Relaxed structures from a DFT study of interstitial H in a stack of monoclinic ZrO2(010) between TiN(001) electrodes

They can include metastable forms and reference structures, such as a clean host or a free molecule. Learned potentials proposed many of the starting structures, and made any amorphous part.

A periodic cell (HN60O112Ti60Zr56, net moment 0.6 μB), relaxed in r2SCAN:
289
Lattice="10.6607 0 0 3.6445 10.1684 0 0.1102 0.0105 29.9772" pbc="T T T"
Ti 9.615 1.463 0.014
Ti 5.582 2.365 0.029
N 5.871 4.401 0.045
Ti 3.798 4.834 0.046
N 12.355 5.23 0.04
Ti 10.268 5.698 0.027
N 8.225 6.085 -0.002
Ti 4.479 8.951 0.036
Ti 3.174 0.584 0.067
N 7.599 1.881 0.066
Ti 7.906 3.984 0.097
Ti 6.186 6.485 0.054
Ti 12.646 7.252 0.076
N 10.618 7.769 0.06
Ti 8.551 8.132 0.082
N 6.479 8.63 0.059
Ti 10.881 9.934 0.092
Ti 9.999 3.529 2.048
Ti 5.223 0.161 2.103
N 3.149 0.589 2.09
Ti 1.074 0.999 2.05
N 9.671 1.427 2.099
N 5.531 2.284 2.108
Ti 3.453 2.723 2.099
N 1.397 3.119 2.071
N 7.929 3.971 2.108
Ti 5.847 4.39 2.147
N 3.776 4.82 2.109
Ti 12.36 5.231 2.127
N 10.297 5.654 2.113
N 6.165 6.509 2.116
Ti 4.096 6.926 2.13
N 12.685 7.348 2.119
Ti 10.621 7.764 2.138
N 8.549 8.207 2.131
Ti 6.475 8.632 2.132
N 4.407 9.048 2.099
Ti 12.99 9.484 2.053
N 10.93 9.898 2.14
Ti 7.61 1.855 2.152
Ti 8.233 6.096 2.155
N 1.134 1.05 4.13
N 5.216 0.16 4.215
Ti 3.147 0.589 4.19
Ti 9.683 1.429 4.226
N 7.607 1.849 4.241
Ti 5.529 2.278 4.22
N 3.464 2.703 4.196
Ti 1.386 3.132 4.223
N 9.988 3.538 4.229
Ti 7.935 3.956 4.234
N 5.852 4.39 4.237
Ti 3.773 4.813 4.211
N 12.37 5.236 4.24
Ti 10.309 5.646 4.233
N 8.236 6.083 4.234
Ti 6.165 6.506 4.223
N 4.096 6.937 4.215
Ti 12.676 7.352 4.22
Ti 8.555 8.21 4.224
N 6.477 8.632 4.227
Ti 4.398 9.063 4.224
N 12.949 9.429 4.166
Ti 10.941 9.895 4.24
N 10.614 7.775 4.251
H 10.527 0.169 5.341
Ti 5.209 0.166 6.307
N 3.133 0.583 6.32
Ti 1.04 0.985 6.299
Ti 7.568 1.839 6.333
Ti 3.476 2.684 6.289
N 1.395 3.109 6.327
N 7.913 3.965 6.331
N 3.781 4.81 6.306
N 10.307 5.669 6.341
Ti 8.246 6.081 6.316
N 6.173 6.51 6.319
Ti 4.095 6.922 6.297
N 12.691 7.379 6.34
N 8.552 8.206 6.335
Ti 6.511 8.617 6.325
N 10.942 9.893 6.344
N 9.6 1.539 6.423
N 5.525 2.272 6.353
Ti 9.976 3.578 6.416
Ti 5.852 4.395 6.351
Ti 12.378 5.25 6.376
Ti 10.601 7.772 6.385
N 4.481 8.96 6.379
Ti 13.039 9.506 6.367
N 5.205 0.154 8.406
Ti 3.158 0.597 8.43
N 1.073 1.034 8.408
Ti 9.661 1.434 8.42
Ti 5.48 2.216 8.443
N 3.46 2.687 8.383
Ti 1.465 3.071 8.376
Ti 7.88 3.935 8.385
Ti 3.819 4.822 8.356
Ti 10.241 5.661 8.4
N 8.242 6.07 8.394
Ti 6.174 6.542 8.383
N 4.11 6.938 8.377
Ti 12.775 7.374 8.393
Ti 8.491 8.238 8.393
Ti 4.475 9.029 8.385
Ti 10.865 9.953 8.382
N 7.57 1.821 8.491
N 5.854 4.39 8.477
N 12.393 5.259 8.503
N 10.603 7.779 8.514
N 6.486 8.625 8.524
N 9.969 3.548 8.599
N 13.04 9.488 8.572
O 3.035 0.48 10.408
O 3.87 4.808 10.423
O 6.225 6.534 10.425
O 1.364 3.234 10.474
O 4.492 9.084 10.464
O 11.046 9.775 10.468
O 5.582 2.39 10.609
O 7.822 3.702 10.551
O 12.616 7.453 10.641
O 8.443 8.213 10.576
O 9.485 1.463 10.677
Zr 5.863 4.564 10.69
Zr 2.01 5.33 10.692
O 10.464 5.618 10.675
Zr 10.364 7.771 10.68
Zr 9.82 3.621 10.797
Zr 13.248 9.479 10.85
Zr 6.441 8.499 10.999
Zr 7.212 1.518 11.264
Zr 1.804 1.495 11.537
O 0.536 0.362 12.705
O 10.804 3.066 12.651
O 5.48 4.734 12.738
O 6.811 9.794 12.748
O 12.308 9.93 12.726
O 6.037 0.507 12.773
O 2.42 5.294 12.784
O 5.359 7.582 12.769
O 10.579 7.632 12.779
O 8.32 5.178 12.857
O 2.826 2.377 12.998
O 7.977 2.45 13.012
Zr 9.723 1.425 13.694
Zr 4.161 6.12 13.713
Zr 4.418 1.186 13.76
Zr 9.44 6.348 13.932
Zr 1.479 3.857 14.1
Zr 6.953 4.111 14.05
Zr 10.843 9.311 14.073
Zr 5.494 9.105 14.178
O 4.979 2.883 14.718
O 3.792 7.924 14.747
O 9.059 8.145 14.745
O 10.832 5.347 15.047
O 10.327 2.817 15.093
O 8.654 0.369 15.237
O 5.46 5.379 15.23
O 3.344 0.292 15.27
O 2.834 5.267 15.266
O 0.674 0.251 15.353
O 5.99 0.333 15.382
O 8.113 5.41 15.375
O 2.255 2.843 15.62
O 11.801 8.019 15.559
O 7.493 2.949 15.696
O 6.486 8.007 15.659
Zr 4.035 3.874 16.272
Zr 13.569 9.076 16.254
Zr 9.257 3.886 16.41
Zr 8.256 9.11 16.368
Zr 11.97 6.28 16.707
Zr 2.002 1.145 16.801
Zr 7.338 1.192 16.808
Zr 6.601 6.272 16.781
O 2.975 7.341 17.398
O 3.831 2.195 17.459
O 8.313 7.363 17.451
O 9.08 2.235 17.57
O 10.513 4.914 17.731
O 5.167 4.867 17.791
O 4.228 9.918 17.846
O 2.502 4.866 17.901
O 12.234 9.947 17.907
O 6.889 9.955 17.935
O 9.565 9.951 17.881
O 7.835 4.883 17.96
O 1.101 2.254 18.221
O 10.994 7.332 18.243
O 6.443 2.268 18.279
O 5.638 7.306 18.293
Zr 3.89 6.235 18.901
Zr 9.256 6.266 18.928
Zr 10.051 1.124 18.976
Zr 4.726 1.18 18.99
Zr 6.522 4.006 19.394
Zr 11.869 3.982 19.356
Zr 5.645 9.045 19.391
Zr 10.974 9.073 19.396
O 4.762 2.935 20.056
O 10.112 2.893 20.057
O 3.881 7.975 20.064
O 9.235 7.984 20.099
O 2.612 5.394 20.435
O 10.62 5.366 20.427
O 0.804 0.273 20.486
O 3.466 0.27 20.5
O 6.126 0.288 20.528
O 8.782 0.268 20.513
O 5.278 5.388 20.499
O 7.958 5.392 20.46
O 2.128 2.894 20.807
O 7.4 2.906 20.878
O 6.591 8.008 20.898
O 11.857 7.996 20.903
Zr 9.171 3.935 21.5
Zr 3.839 3.994 21.52
Zr 13.641 9.004 21.535
Zr 8.328 9.04 21.581
Zr 2.087 1.149 21.986
Zr 11.862 6.227 21.979
Zr 6.568 6.266 22.003
Zr 7.36 1.227 22.092
O 3.797 2.296 22.649
O 9.096 2.26 22.7
O 2.844 7.35 22.721
O 8.262 7.361 22.826
O 10.476 4.792 22.93
O 4.21 9.927 22.982
O 9.506 10.067 23.019
O 2.462 4.819 23.089
O 5.135 4.843 23.06
O 7.77 4.847 23.1
O 1.024 2.266 23.31
O 5.461 7.357 23.319
O 6.862 10.107 23.366
O 10.868 7.274 23.468
O 12.125 10.089 23.471
O 6.429 2.341 23.564
Zr 10.145 1.181 24.147
Zr 9.263 5.962 24.122
Zr 3.83 6.211 24.152
Zr 4.704 1.423 24.262
Zr 10.594 9.018 24.536
Zr 12.047 3.801 24.625
Zr 5.516 8.96 24.584
Zr 6.381 4.212 24.7
O 2.762 2.611 25.474
O 10.238 2.643 25.515
O 10.643 5.008 25.549
O 4.01 7.792 25.496
O 5.629 0.076 25.613
O 0.845 0.294 25.588
O 5.182 5.544 25.617
O 2.389 5.648 25.601
O 5.189 2.879 25.652
O 7.948 5.228 25.679
O 9.634 7.398 25.65
O 6.898 8.276 25.804
O 11.959 8.673 25.963
Zr 11.509 6.644 26.534
Zr 7.834 6.985 26.916
Zr 3.785 2.988 27.312
Zr 4.317 6.752 27.298
Zr 10.163 3.633 27.403
Zr 1.304 0.837 27.591
Zr 5.424 0.176 27.721
O 3.341 0.837 27.718
O 9.903 1.334 27.84
O 1.49 3.003 27.824
Zr 12.892 9.448 27.765
O 10.364 5.653 27.922
O 12.931 7.293 27.924
O 4.389 9.011 27.917
O 5.548 2.217 28.023
O 3.865 4.866 27.951
O 6.201 6.577 27.984
O 8.708 8.341 28.041
O 11.023 10.066 28.016
N 10.083 3.561 29.814
N 1.209 0.974 29.854
N 3.568 2.743 29.909
N 4.211 6.926 29.924
N 13.081 9.468 29.908
N 5.316 0.178 29.961
Ti 1.497 3.219 29.964

A periodic cell (HN60O112Ti60Zr56, net moment 0.6 μB), relaxed in r2SCAN:
289
Lattice="10.6607 0 0 3.6445 10.1684 0 0.1102 0.0105 29.9772" pbc="T T T"
Ti 9.616 1.464 0.012
Ti 5.579 2.366 0.025
N 5.87 4.404 0.041
Ti 3.794 4.834 0.046
N 12.354 5.231 0.039
Ti 10.272 5.699 0.027
Ti 4.484 8.953 0.034
Ti 3.171 0.586 0.073
N 7.597 1.886 0.063
Ti 7.907 3.99 0.09
Ti 6.188 6.489 0.053
Ti 12.647 7.252 0.077
N 10.621 7.774 0.065
Ti 8.556 8.137 0.084
N 6.482 8.631 0.057
Ti 10.884 9.937 0.092
Ti 9.998 3.53 2.05
Ti 5.226 0.166 2.108
N 3.145 0.59 2.097
Ti 1.07 0.994 2.061
N 9.668 1.428 2.099
Ti 7.61 1.861 2.145
N 5.522 2.291 2.102
Ti 3.44 2.723 2.097
N 1.39 3.113 2.078
N 7.928 3.982 2.1
Ti 5.845 4.395 2.14
N 3.773 4.819 2.108
Ti 12.359 5.225 2.127
N 10.299 5.659 2.114
N 6.167 6.511 2.115
Ti 4.097 6.926 2.126
N 12.689 7.344 2.117
Ti 10.63 7.77 2.143
N 8.556 8.213 2.134
Ti 6.483 8.632 2.13
N 4.415 9.044 2.087
Ti 12.997 9.482 2.055
Ti 8.237 6.107 2.151
N 10.936 9.903 2.151
N 5.226 0.166 4.215
Ti 3.141 0.588 4.188
N 1.068 1.001 4.193
Ti 9.654 1.412 4.231
N 7.535 1.962 4.177
Ti 5.507 2.294 4.213
N 3.456 2.701 4.199
Ti 1.389 3.126 4.229
N 9.983 3.536 4.227
Ti 7.933 3.988 4.227
N 5.846 4.402 4.234
Ti 3.77 4.811 4.211
N 12.368 5.233 4.241
Ti 10.307 5.646 4.239
N 8.238 6.091 4.236
Ti 6.171 6.51 4.223
N 4.101 6.928 4.212
Ti 12.68 7.345 4.215
Ti 8.554 8.202 4.23
N 6.485 8.634 4.225
Ti 4.411 9.06 4.204
N 13.057 9.387 4.171
N 10.623 7.789 4.256
Ti 10.976 9.922 4.266
H 8.483 0.599 5.273
Ti 5.197 0.173 6.309
N 3.146 0.579 6.32
Ti 1.096 1.011 6.318
Ti 7.603 1.811 6.301
Ti 3.465 2.679 6.292
N 1.401 3.126 6.331
N 7.918 3.952 6.326
N 3.786 4.818 6.306
N 10.306 5.66 6.342
Ti 8.246 6.083 6.317
N 6.168 6.516 6.316
Ti 4.091 6.953 6.291
N 12.692 7.366 6.337
N 8.541 8.204 6.341
Ti 6.481 8.631 6.324
N 4.411 9.06 6.322
N 9.741 1.479 6.416
N 5.541 2.272 6.35
Ti 9.989 3.569 6.413
Ti 5.855 4.393 6.35
Ti 12.382 5.252 6.379
Ti 10.609 7.752 6.39
Ti 13.016 9.469 6.387
N 10.867 9.837 6.404
N 5.204 0.154 8.41
Ti 3.165 0.605 8.445
N 1.083 1.034 8.429
Ti 9.683 1.425 8.42
Ti 5.483 2.225 8.437
N 3.475 2.692 8.389
Ti 1.482 3.069 8.382
Ti 7.887 3.937 8.376
Ti 3.829 4.826 8.352
Ti 10.238 5.652 8.403
N 8.239 6.064 8.395
Ti 6.167 6.539 8.378
N 4.109 6.95 8.369
Ti 12.778 7.386 8.397
Ti 8.473 8.223 8.393
Ti 4.483 9.049 8.382
Ti 10.854 9.951 8.391
N 7.581 1.815 8.466
N 5.859 4.391 8.474
N 12.399 5.261 8.505
N 10.596 7.775 8.521
N 6.482 8.63 8.517
N 9.978 3.539 8.593
N 13.037 9.489 8.575
O 3.049 0.475 10.417
O 3.875 4.814 10.42
O 6.222 6.534 10.422
O 1.37 3.237 10.477
O 7.827 3.699 10.543
O 4.497 9.093 10.465
O 11.038 9.772 10.472
O 5.591 2.388 10.605
O 12.616 7.449 10.644
O 8.439 8.205 10.576
O 9.487 1.461 10.679
Zr 5.869 4.563 10.69
Zr 2.013 5.331 10.692
O 10.464 5.616 10.674
Zr 10.358 7.763 10.684
Zr 9.824 3.616 10.789
Zr 13.246 9.476 10.836
Zr 6.438 8.495 11.005
Zr 7.214 1.514 11.275
Zr 1.802 1.49 11.53
O 10.802 3.067 12.65
O 0.544 0.364 12.715
O 5.477 4.731 12.736
O 12.305 9.937 12.721
O 6.034 0.507 12.775
O 2.421 5.29 12.784
O 5.356 7.581 12.768
O 10.58 7.631 12.782
O 6.816 9.783 12.753
O 8.309 5.186 12.858
O 2.824 2.371 12.994
O 7.975 2.454 13.014
Zr 9.725 1.424 13.693
Zr 4.159 6.119 13.713
Zr 4.414 1.185 13.76
Zr 9.437 6.348 13.934
Zr 1.477 3.854 14.098
Zr 6.95 4.112 14.052
Zr 10.845 9.311 14.074
Zr 5.492 9.105 14.18
O 4.976 2.882 14.718
O 3.79 7.922 14.748
O 9.059 8.145 14.747
O 10.83 5.345 15.046
O 10.326 2.815 15.093
O 8.654 0.367 15.236
O 5.459 5.378 15.229
O 3.343 0.291 15.272
O 2.833 5.266 15.267
O 0.673 0.248 15.358
O 5.99 0.331 15.383
O 8.113 5.409 15.378
O 2.254 2.841 15.619
O 11.8 8.018 15.56
O 7.491 2.949 15.698
O 6.485 8.006 15.661
Zr 4.033 3.873 16.272
Zr 13.568 9.075 16.256
Zr 9.257 3.885 16.41
Zr 8.255 9.109 16.369
Zr 11.969 6.278 16.707
Zr 2.001 1.144 16.802
Zr 7.337 1.192 16.808
Zr 6.6 6.272 16.782
O 2.974 7.34 17.399
O 3.829 2.195 17.46
O 8.312 7.363 17.452
O 9.079 2.234 17.571
O 10.512 4.913 17.731
O 5.166 4.866 17.792
O 4.227 9.917 17.85
O 2.501 4.865 17.902
O 12.233 9.947 17.907
O 6.889 9.955 17.936
O 9.564 9.951 17.882
O 7.835 4.883 17.962
O 1.099 2.254 18.222
O 10.993 7.331 18.244
O 6.443 2.267 18.28
O 5.637 7.306 18.294
Zr 3.889 6.234 18.901
Zr 9.255 6.265 18.929
Zr 10.05 1.123 18.977
Zr 4.725 1.179 18.991
Zr 6.521 4.005 19.394
Zr 11.868 3.982 19.356
Zr 5.644 9.045 19.392
Zr 10.973 9.072 19.397
O 4.761 2.934 20.058
O 10.111 2.893 20.059
O 3.88 7.974 20.066
O 9.234 7.984 20.099
O 2.611 5.394 20.436
O 10.62 5.366 20.427
O 0.803 0.273 20.488
O 3.465 0.27 20.501
O 6.125 0.288 20.529
O 8.781 0.268 20.515
O 5.277 5.388 20.5
O 7.958 5.391 20.461
O 2.128 2.894 20.807
O 7.399 2.906 20.88
O 6.59 8.008 20.899
O 11.856 7.996 20.904
Zr 9.17 3.935 21.501
Zr 3.838 3.994 21.521
Zr 13.64 9.004 21.536
Zr 8.327 9.04 21.582
Zr 2.086 1.149 21.987
Zr 11.861 6.227 21.98
Zr 6.568 6.265 22.003
Zr 7.359 1.227 22.093
O 3.795 2.296 22.65
O 9.094 2.261 22.702
O 2.844 7.349 22.722
O 8.262 7.361 22.826
O 10.476 4.792 22.93
O 4.208 9.927 22.983
O 9.504 10.067 23.02
O 2.462 4.819 23.09
O 5.135 4.843 23.061
O 7.77 4.847 23.101
O 1.023 2.267 23.31
O 5.461 7.357 23.32
O 6.861 10.107 23.367
O 10.869 7.274 23.471
O 12.123 10.089 23.473
O 6.428 2.341 23.566
Zr 10.144 1.182 24.148
Zr 9.263 5.963 24.122
Zr 3.83 6.211 24.153
Zr 4.701 1.424 24.264
Zr 10.592 9.02 24.538
Zr 12.047 3.8 24.626
Zr 5.515 8.96 24.585
Zr 6.38 4.213 24.701
O 2.761 2.605 25.474
O 10.239 2.644 25.516
O 10.643 5.008 25.549
O 4.009 7.792 25.497
O 5.626 0.077 25.614
O 0.845 0.294 25.589
O 5.183 5.545 25.617
O 2.39 5.646 25.602
O 5.186 2.883 25.652
O 7.948 5.229 25.68
O 9.633 7.398 25.651
O 6.898 8.279 25.804
O 11.957 8.674 25.964
Zr 11.51 6.645 26.533
Zr 7.835 6.986 26.915
Zr 3.782 2.987 27.312
Zr 4.317 6.752 27.299
Zr 10.163 3.635 27.403
Zr 1.303 0.838 27.588
Zr 5.422 0.175 27.724
O 3.339 0.837 27.722
O 9.902 1.335 27.84
O 1.489 3.002 27.825
Zr 12.891 9.448 27.768
O 10.367 5.655 27.923
O 12.931 7.293 27.924
O 4.389 9.014 27.917
O 5.546 2.217 28.022
O 3.863 4.865 27.951
O 6.202 6.578 27.982
O 8.711 8.34 28.042
O 11.022 10.07 28.017
N 10.081 3.562 29.815
N 1.206 0.974 29.859
N 3.566 2.742 29.911
N 4.212 6.926 29.921
N 13.083 9.469 29.909
N 5.317 0.181 29.963
Ti 1.491 3.215 29.968
N 8.338 6.099 29.974

A periodic cell (HN60O112Ti60Zr56, net moment 0.4 μB), relaxed in r2SCAN:
289
Lattice="10.6607 0 0 3.6445 10.1684 0 0.1102 0.0105 29.9772" pbc="T T T"
Ti 9.61 1.471 0.022
Ti 5.574 2.357 0.03
N 5.854 4.4 0.043
N 12.345 5.221 0.042
Ti 10.263 5.7 0.014
Ti 6.174 6.48 0.048
Ti 4.484 8.947 0.02
Ti 3.172 0.58 0.062
N 7.595 1.875 0.067
Ti 7.891 3.993 0.072
Ti 3.783 4.816 0.052
Ti 12.647 7.247 0.079
N 10.615 7.775 0.061
Ti 8.546 8.133 0.077
N 6.483 8.613 0.056
Ti 10.885 9.928 0.098
Ti 1.104 0.804 1.998
Ti 9.879 3.627 1.993
Ti 5.215 0.161 2.11
N 3.156 0.573 2.099
N 9.691 1.44 2.076
N 5.535 2.275 2.117
Ti 3.502 2.693 2.111
N 1.41 3.131 2.057
N 7.897 3.985 2.105
Ti 5.853 4.381 2.146
N 3.766 4.814 2.117
Ti 12.351 5.287 2.136
N 10.29 5.674 2.116
N 6.162 6.506 2.117
Ti 4.096 6.945 2.131
N 12.684 7.357 2.133
Ti 10.625 7.753 2.14
N 8.552 8.206 2.133
Ti 6.481 8.63 2.134
N 4.405 8.995 2.1
Ti 12.986 9.459 2.062
N 10.933 9.899 2.144
Ti 7.596 1.863 2.154
Ti 8.233 6.098 2.156
H 11.377 2.597 2.626
N 5.22 0.164 4.219
Ti 3.131 0.593 4.194
N 1.093 1.016 4.183
Ti 9.701 1.441 4.206
N 7.614 1.854 4.239
Ti 5.53 2.283 4.23
N 3.468 2.7 4.211
N 10.003 3.554 4.222
N 5.855 4.39 4.241
Ti 3.774 4.807 4.228
N 8.237 6.084 4.237
Ti 6.163 6.502 4.237
N 4.099 6.934 4.219
Ti 12.685 7.36 4.233
Ti 8.56 8.211 4.237
N 6.482 8.632 4.228
Ti 4.398 9.071 4.229
N 13.011 9.484 4.228
Ti 10.966 9.902 4.244
Ti 7.939 3.959 4.252
N 12.375 5.247 4.254
Ti 10.309 5.643 4.25
N 10.622 7.784 4.257
Ti 1.424 3.166 4.394
Ti 5.22 0.165 6.31
N 3.155 0.579 6.328
Ti 1.086 1.008 6.327
N 9.681 1.432 6.346
Ti 7.606 1.827 6.324
Ti 3.488 2.672 6.305
N 7.923 3.961 6.332
N 3.794 4.824 6.318
Ti 8.248 6.088 6.318
N 6.175 6.52 6.321
Ti 4.102 6.958 6.299
N 12.695 7.373 6.345
N 8.552 8.209 6.339
Ti 6.495 8.631 6.324
N 4.421 9.066 6.326
N 10.937 9.899 6.341
N 5.546 2.271 6.359
N 1.408 3.129 6.375
Ti 9.976 3.553 6.417
Ti 5.859 4.403 6.358
Ti 12.389 5.268 6.391
N 10.309 5.666 6.353
Ti 10.616 7.782 6.391
Ti 13.012 9.488 6.394
N 5.217 0.157 8.408
Ti 3.176 0.604 8.448
N 1.085 1.031 8.436
Ti 9.672 1.423 8.415
Ti 5.493 2.221 8.444
N 3.483 2.692 8.401
Ti 1.481 3.057 8.383
Ti 7.889 3.936 8.38
Ti 3.836 4.825 8.361
Ti 10.238 5.666 8.403
N 8.248 6.071 8.397
Ti 6.178 6.548 8.38
N 4.114 6.956 8.373
Ti 12.788 7.4 8.4
Ti 8.488 8.237 8.392
Ti 4.487 9.07 8.382
Ti 10.878 9.944 8.385
N 7.589 1.817 8.478
N 5.865 4.394 8.48
N 12.403 5.271 8.516
N 10.607 7.781 8.52
N 6.489 8.636 8.519
N 9.98 3.546 8.595
N 13.043 9.491 8.577
O 3.058 0.481 10.42
O 3.88 4.821 10.424
O 6.231 6.538 10.424
O 1.375 3.242 10.481
O 7.833 3.705 10.544
O 4.505 9.101 10.467
O 11.047 9.778 10.47
O 5.596 2.393 10.609
O 12.621 7.456 10.645
O 8.446 8.214 10.574
O 9.491 1.465 10.678
Zr 5.874 4.569 10.694
Zr 2.016 5.337 10.695
O 10.468 5.62 10.678
Zr 10.365 7.772 10.685
Zr 9.829 3.618 10.787
Zr 13.253 9.486 10.839
Zr 6.444 8.499 11.006
Zr 7.219 1.517 11.275
Zr 1.802 1.491 11.53
O 0.542 0.364 12.713
O 10.802 3.067 12.651
O 5.476 4.732 12.739
O 12.306 9.941 12.722
O 6.036 0.508 12.775
O 2.421 5.291 12.787
O 5.355 7.581 12.769
O 10.581 7.633 12.782
O 6.817 9.783 12.754
O 8.304 5.19 12.859
O 2.824 2.37 12.994
O 7.977 2.456 13.017
Zr 9.726 1.425 13.696
Zr 4.16 6.12 13.715
Zr 4.416 1.186 13.761
Zr 9.437 6.349 13.933
Zr 1.477 3.855 14.1
Zr 6.949 4.113 14.055
Zr 10.845 9.312 14.074
Zr 5.492 9.104 14.181
O 4.976 2.882 14.718
O 3.79 7.923 14.748
O 9.059 8.145 14.746
O 10.831 5.346 15.044
O 10.327 2.817 15.095
O 8.654 0.368 15.237
O 5.46 5.378 15.231
O 3.343 0.291 15.272
O 2.833 5.266 15.268
O 0.672 0.249 15.356
O 5.989 0.332 15.382
O 8.114 5.409 15.379
O 2.254 2.84 15.619
O 11.8 8.019 15.56
O 7.49 2.949 15.699
O 6.485 8.006 15.66
Zr 4.033 3.873 16.274
Zr 13.567 9.076 16.257
Zr 9.256 3.884 16.412
Zr 8.255 9.109 16.369
Zr 11.969 6.279 16.707
Zr 2.001 1.143 16.802
Zr 7.337 1.191 16.808
Zr 6.6 6.271 16.783
O 2.974 7.34 17.399
O 3.829 2.194 17.459
O 8.312 7.362 17.451
O 9.078 2.233 17.571
O 10.512 4.913 17.73
O 5.166 4.866 17.792
O 4.227 9.916 17.848
O 2.501 4.864 17.901
O 12.232 9.946 17.907
O 6.888 9.954 17.935
O 9.564 9.95 17.881
O 7.835 4.882 17.962
O 1.099 2.253 18.22
O 10.993 7.33 18.243
O 6.442 2.266 18.279
O 5.637 7.305 18.294
Zr 3.888 6.233 18.901
Zr 9.255 6.264 18.929
Zr 10.049 1.122 18.977
Zr 4.724 1.178 18.991
Zr 6.521 4.004 19.394
Zr 11.868 3.98 19.355
Zr 5.643 9.044 19.391
Zr 10.972 9.071 19.396
O 4.76 2.934 20.055
O 10.11 2.892 20.057
O 3.879 7.974 20.064
O 9.232 7.983 20.098
O 2.61 5.393 20.435
O 10.619 5.365 20.426
O 0.802 0.272 20.486
O 3.464 0.268 20.499
O 6.124 0.287 20.528
O 8.78 0.266 20.513
O 5.276 5.387 20.499
O 7.957 5.39 20.46
O 2.126 2.892 20.806
O 7.398 2.904 20.878
O 6.588 8.007 20.898
O 11.853 7.995 20.905
Zr 9.169 3.932 21.5
Zr 3.837 3.992 21.519
Zr 13.639 9.002 21.536
Zr 8.326 9.038 21.58
Zr 2.085 1.146 21.985
Zr 11.861 6.225 21.978
Zr 6.567 6.264 22.002
Zr 7.359 1.225 22.091
O 3.796 2.292 22.646
O 9.094 2.257 22.699
O 2.844 7.346 22.718
O 8.263 7.359 22.824
O 10.475 4.79 22.928
O 4.209 9.922 22.982
O 9.504 10.065 23.018
O 2.46 4.816 23.089
O 5.135 4.839 23.058
O 7.769 4.844 23.1
O 1.022 2.263 23.309
O 5.462 7.353 23.321
O 6.861 10.105 23.367
O 10.871 7.269 23.473
O 12.123 10.085 23.47
O 6.426 2.339 23.562
Zr 10.144 1.177 24.148
Zr 9.262 5.96 24.121
Zr 3.829 6.207 24.149
Zr 4.7 1.421 24.259
Zr 10.591 9.017 24.533
Zr 12.045 3.797 24.623
Zr 5.514 8.958 24.586
Zr 6.381 4.209 24.697
O 2.77 2.608 25.462
O 10.234 2.642 25.511
O 10.642 5.007 25.544
O 4.007 7.786 25.493
O 5.628 0.075 25.613
O 0.844 0.291 25.589
O 5.177 5.535 25.616
O 2.391 5.644 25.604
O 9.629 7.397 25.649
O 5.195 2.874 25.653
O 7.947 5.224 25.679
O 6.896 8.271 25.804
O 11.956 8.675 25.962
Zr 11.507 6.644 26.527
Zr 7.832 6.98 26.916
Zr 3.787 2.984 27.3
Zr 4.308 6.741 27.294
Zr 10.155 3.633 27.4
Zr 1.302 0.822 27.604
Zr 5.423 0.174 27.719
O 3.342 0.837 27.718
O 9.899 1.323 27.834
O 1.489 3.004 27.814
Zr 12.888 9.443 27.764
O 10.356 5.659 27.913
O 12.923 7.288 27.925
O 4.384 8.991 27.909
O 5.545 2.215 28.025
O 3.856 4.855 27.955
O 6.194 6.572 27.979
O 8.704 8.341 28.04
O 11.02 10.061 28.021
N 1.206 0.962 29.846
N 10.066 3.565 29.784
N 3.557 2.735 29.92
Ti 1.476 3.218 29.918
N 4.204 6.909 29.925
N 13.077 9.466 29.908
N 5.322 0.174 29.961
N 8.325 6.1 29.968
